Relaxed structures: Im-3m Nb(110) on P63mc BeO(11-20)

8 cells of Nb(110) on 3 of BeO(11-20), with [1-10] along [1-100]; the film is strained by +0.0% and −0.6% in the plane and +0.5% along its normal. The learned potential PET-MAD placed the film on the substrate, for up to three pairs of terminations. DFT then relaxed up to 6 Å on each side of the interface, with the rest of the substrate held and the rest of the film rigid, and the same atoms of each slab alone.

The interface (Be72Nb40O72), relaxed in r2SCAN+rVV10:
184
Lattice="0 4.657 0 -13.0987 0 0 0 0 40.32" pbc="T T F"
O -10.342 0.756 7.15
O -5.976 0.756 7.15
O -1.61 0.756 7.15
O -12.526 3.904 7.151
O -8.159 3.904 7.151
O -3.793 3.904 7.151
Be -8.84 0.61 7.331
Be -4.474 0.61 7.331
Be -0.107 0.61 7.331
Be -11.024 4.052 7.331
Be -6.658 4.052 7.331
Be -2.291 4.052 7.331
O -12.561 1.551 8.446
Be -10.913 1.57 8.414
O -8.194 1.551 8.446
Be -6.546 1.57 8.414
O -3.828 1.551 8.446
Be -2.18 1.57 8.414
Be -13.096 3.09 8.414
O -10.378 3.108 8.445
Be -8.73 3.09 8.414
O -6.012 3.108 8.445
Be -4.364 3.09 8.414
O -1.646 3.108 8.445
O -10.383 0.781 9.803
Be -8.737 0.772 9.819
O -6.017 0.781 9.803
Be -4.371 0.772 9.819
O -1.651 0.781 9.803
Be -0.004 0.772 9.819
O -12.566 3.877 9.804
Be -10.92 3.886 9.82
O -8.2 3.877 9.804
Be -6.554 3.886 9.82
O -3.833 3.877 9.804
Be -2.188 3.886 9.82
O -12.566 1.552 11.141
Be -10.916 1.552 11.141
O -8.2 1.552 11.141
Be -6.549 1.552 11.141
O -3.833 1.552 11.141
Be -2.183 1.552 11.141
O -10.383 3.105 11.141
Be -8.733 3.105 11.141
O -6.016 3.105 11.141
Be -4.366 3.105 11.141
O -1.65 3.105 11.141
Be 0 3.105 11.141
O -10.383 0.776 12.485
Be -8.733 0.776 12.485
O -6.016 0.776 12.485
Be -4.366 0.776 12.485
O -1.65 0.776 12.485
Be 0 0.776 12.485
O -12.566 3.881 12.485
Be -10.916 3.881 12.485
O -8.2 3.881 12.485
Be -6.549 3.881 12.485
O -3.833 3.881 12.485
Be -2.183 3.881 12.485
O -12.566 1.552 13.83
Be -10.916 1.552 13.83
O -8.2 1.552 13.83
Be -6.549 1.552 13.83
O -3.833 1.552 13.83
Be -2.183 1.552 13.83
O -10.383 3.105 13.83
Be -8.733 3.105 13.83
O -6.016 3.105 13.83
Be -4.366 3.105 13.83
O -1.65 3.105 13.83
Be 0 3.105 13.83
O -10.383 0.776 15.174
Be -8.733 0.776 15.174
O -6.016 0.776 15.174
Be -4.366 0.776 15.174
O -1.65 0.776 15.174
Be 0 0.776 15.174
O -12.566 3.881 15.174
Be -10.916 3.881 15.174
O -8.2 3.881 15.174
Be -6.549 3.881 15.174
O -3.833 3.881 15.174
Be -2.183 3.881 15.174
O -12.566 1.552 16.518
Be -10.916 1.552 16.518
O -8.2 1.552 16.518
Be -6.549 1.552 16.518
O -3.833 1.552 16.518
Be -2.183 1.552 16.518
O -10.383 3.105 16.518
Be -8.733 3.105 16.518
O -6.016 3.105 16.518
Be -4.366 3.105 16.518
O -1.65 3.105 16.518
Be 0 3.105 16.518
O -10.384 0.783 17.862
Be -8.733 0.789 17.858
O -6.015 0.782 17.867
Be -4.367 0.771 17.864
O -1.65 0.761 17.857
Be -0.001 0.769 17.866
O -12.564 3.875 17.867
Be -10.917 3.885 17.864
O -8.199 3.896 17.857
Be -6.55 3.887 17.866
O -3.834 3.874 17.862
Be -2.184 3.868 17.858
O -12.564 1.538 19.218
O -3.835 1.536 19.21
Be -2.184 1.521 19.197
Be -10.918 1.567 19.197
O -8.199 1.587 19.182
Be -6.553 1.569 19.207
O -10.385 3.121 19.21
Be -8.733 3.136 19.197
O -6.015 3.119 19.218
Be -4.369 3.09 19.197
O -1.649 3.07 19.183
Be -0.004 3.088 19.207
O -1.637 0.697 20.536
O -10.368 0.789 20.541
Be -8.726 0.835 20.541
Be -2.177 3.822 20.541
O -3.818 3.868 20.541
O -8.186 3.961 20.536
Be -13.089 0.742 20.582
O -6.022 0.795 20.571
Be -4.388 0.753 20.572
O -12.572 3.861 20.571
Be -10.938 3.903 20.572
Be -6.54 3.915 20.582
Be -2.238 1.466 21.802
Be -10.881 1.591 21.811
O -8.192 1.718 21.78
O -1.643 2.939 21.78
Be -4.332 3.066 21.811
Be -8.787 3.191 21.802
O -12.499 1.543 21.895
O -3.832 1.507 21.873
Be -6.609 1.655 21.851
Be -0.059 3.002 21.852
O -10.382 3.15 21.873
O -5.95 3.114 21.895
Nb -3.446 0.263 24.014
Nb -0.224 0.347 23.963
Nb -8.373 1.844 23.991
Nb -5.14 2.262 24.042
Nb -11.689 2.394 24.042
Nb -1.824 2.812 23.991
Nb -6.774 4.309 23.963
Nb -9.996 4.394 24.014
Nb -11.645 0.042 26.294
Nb -1.82 0.152 26.327
Nb -10.017 2.248 26.33
Nb -6.726 2.195 26.32
Nb -3.467 2.408 26.33
Nb -0.176 2.461 26.32
Nb -8.369 4.504 26.327
Nb -5.096 4.614 26.294
Nb -11.628 2.328 28.626
Nb -8.354 2.328 28.626
Nb -5.079 2.328 28.626
Nb -1.804 2.328 28.626
Nb -9.991 4.656 28.626
Nb -6.716 4.656 28.626
Nb -3.442 4.656 28.626
Nb -0.167 4.656 28.626
Nb -11.631 0.002 30.98
Nb -8.357 0.002 30.98
Nb -5.082 0.002 30.98
Nb -1.807 0.002 30.98
Nb -9.994 2.33 30.98
Nb -6.719 2.33 30.98
Nb -3.445 2.33 30.98
Nb -0.17 2.33 30.98
Nb -10.001 0.002 33.213
Nb -6.726 0.002 33.213
Nb -3.451 0.002 33.213
Nb -0.177 0.002 33.213
Nb -11.638 2.33 33.213
Nb -8.363 2.33 33.213
Nb -5.089 2.33 33.213
Nb -1.814 2.33 33.213

The strained slab of Im-3m Nb(110) alone (Nb40), relaxed in r2SCAN+rVV10:
40
Lattice="0 4.657 0 -13.0987 0 0 0 0 22.4" pbc="T T F"
Nb -11.579 2.318 6.646
Nb -8.304 2.319 6.646
Nb -5.029 2.321 6.646
Nb -1.755 2.32 6.646
Nb -9.941 4.65 6.647
Nb -6.667 4.649 6.647
Nb -3.392 4.648 6.647
Nb -0.117 4.648 6.646
Nb -9.938 2.319 8.872
Nb -6.663 2.32 8.872
Nb -3.389 2.32 8.872
Nb -0.114 2.319 8.872
Nb -11.575 4.648 8.872
Nb -8.301 4.648 8.872
Nb -5.026 4.648 8.872
Nb -1.752 4.648 8.872
Nb -11.57 2.319 11.199
Nb -8.296 2.319 11.199
Nb -5.021 2.319 11.199
Nb -1.746 2.319 11.199
Nb -9.933 4.648 11.199
Nb -6.659 4.648 11.199
Nb -3.384 4.648 11.199
Nb -0.109 4.648 11.199
Nb -9.936 2.321 13.552
Nb -6.661 2.321 13.552
Nb -3.387 2.321 13.552
Nb -0.112 2.321 13.552
Nb -11.573 4.65 13.552
Nb -8.299 4.65 13.552
Nb -5.024 4.65 13.552
Nb -1.749 4.65 13.552
Nb -11.58 2.321 15.785
Nb -8.305 2.321 15.785
Nb -5.031 2.321 15.785
Nb -1.756 2.321 15.785
Nb -9.943 4.65 15.785
Nb -6.668 4.65 15.785
Nb -3.393 4.65 15.785
Nb -0.119 4.65 15.785
